Relaxed structures: Fm-3m Cu(111) on Cmcm V2B3(010)

5 cells of Cu(111) on 3 of V2B3(010), with [1-21] along [101]; the film is strained by +0.9% and −3.3% in the plane and +0.9% along its normal. The learned potential PET-MAD placed the film on the substrate, for up to three pairs of terminations. DFT then relaxed up to 6 Å on each side of the interface, with the rest of the substrate held and the rest of the film rigid, and the same atoms of each slab alone.

The interface (B36Cu30V24), relaxed in r2SCAN+rVV10:
90
Lattice="2.9681 3.0202 0 -5.9362 3.0202 0 0 0 43.2" pbc="T T F"
V -2.225 1.508 7.141
V 0.743 1.508 7.141
V -2.225 4.529 7.141
B -3.707 3.015 7.652
B -0.739 3.015 7.652
B 2.229 3.015 7.652
B -5.193 3.02 8.621
B -2.225 3.02 8.621
B 0.743 3.02 8.621
V -0.742 1.511 9.527
V -3.71 4.531 9.527
V -0.742 4.531 9.527
B -5.194 3.019 10.353
B -2.226 3.019 10.353
B 0.742 3.019 10.353
B -3.71 3.02 11.211
B -0.742 3.02 11.211
B 2.226 3.02 11.211
V -2.226 1.51 12.072
V 0.742 1.51 12.072
V -2.226 4.53 12.072
B -3.71 3.02 12.935
B -0.742 3.02 12.935
B 2.226 3.02 12.935
B -5.194 3.02 13.876
B -2.226 3.02 13.876
B 0.742 3.02 13.876
V -0.742 1.51 14.538
V -3.71 4.53 14.538
V -0.742 4.53 14.538
V -5.194 3.02 16.182
V -2.226 3.02 16.182
V 0.742 3.02 16.182
B -0.742 1.51 16.845
B -3.71 4.53 16.845
B -0.742 4.53 16.845
B -2.226 1.51 17.785
B 0.742 1.51 17.785
B -2.226 4.53 17.785
V -3.71 3.02 18.648
V -0.742 3.02 18.648
V 2.226 3.02 18.648
B -2.227 1.509 19.508
B 0.742 1.509 19.511
B -2.226 4.531 19.508
B -0.745 1.508 20.377
B -3.709 4.531 20.377
B -0.743 4.53 20.374
V -5.191 3.021 21.228
V -2.227 3.019 21.223
V 0.738 3.017 21.228
B -0.747 1.503 22.117
B -3.707 4.535 22.119
B -0.744 4.529 22.106
B -2.229 1.513 23.046
B 0.741 1.508 23.01
B -2.227 4.523 23.047
V -3.717 3.012 23.648
V -0.739 3.023 23.647
V 2.225 3.021 23.717
Cu -2.012 4.306 25.448
Cu -2.452 1.717 25.451
Cu -0.117 2.371 25.916
Cu -4.335 3.663 25.919
Cu 2.229 3.017 26.096
Cu -3.95 2.186 27.796
Cu -1.607 2.828 27.783
Cu 0.236 1.042 28.031
Cu 0.784 3.464 27.961
Cu -3.324 4.619 27.981
Cu -1.171 1.483 29.991
Cu 1.225 2.084 30.02
Cu -2.943 3.249 29.958
Cu -0.593 3.88 29.951
Cu -2.333 5.684 30
Cu -2.508 1.913 32.055
Cu -0.133 2.517 32.055
Cu 2.241 3.122 32.055
Cu -4.289 3.725 32.055
Cu -1.914 4.33 32.055
Cu 0.268 1.131 34.102
Cu -3.887 2.339 34.102
Cu -1.513 2.943 34.102
Cu 0.862 3.547 34.102
Cu -3.294 4.755 34.102
Cu -1.104 1.564 36.147
Cu 1.271 2.168 36.147
Cu -5.259 2.772 36.147
Cu -2.885 3.377 36.147
Cu -0.51 3.981 36.147

The strained slab of Fm-3m Cu(111) alone (Cu30), relaxed in r2SCAN+rVV10:
30
Lattice="2.9681 3.0202 0 -5.9362 3.0202 0 0 0 24" pbc="T T F"
Cu -2.608 1.752 6.831
Cu -0.233 2.356 6.831
Cu 2.141 2.96 6.83
Cu -4.389 3.564 6.831
Cu -2.014 4.168 6.831
Cu 0.188 1 8.89
Cu -3.967 2.208 8.891
Cu -1.593 2.812 8.89
Cu 0.782 3.416 8.89
Cu -3.374 4.625 8.89
Cu -1.171 1.461 10.952
Cu 1.203 2.065 10.952
Cu -2.952 3.273 10.952
Cu -0.578 3.877 10.952
Cu -2.359 5.689 10.952
Cu -2.529 1.901 13.025
Cu -0.155 2.505 13.025
Cu 2.22 3.109 13.025
Cu -4.31 3.713 13.025
Cu -1.936 4.317 13.025
Cu 0.247 1.118 15.072
Cu -3.909 2.326 15.072
Cu -1.534 2.93 15.072
Cu 0.84 3.534 15.072
Cu -3.315 4.743 15.072
Cu -1.125 1.552 17.117
Cu 1.249 2.156 17.117
Cu -5.281 2.76 17.117
Cu -2.906 3.364 17.117
Cu -0.532 3.968 17.117
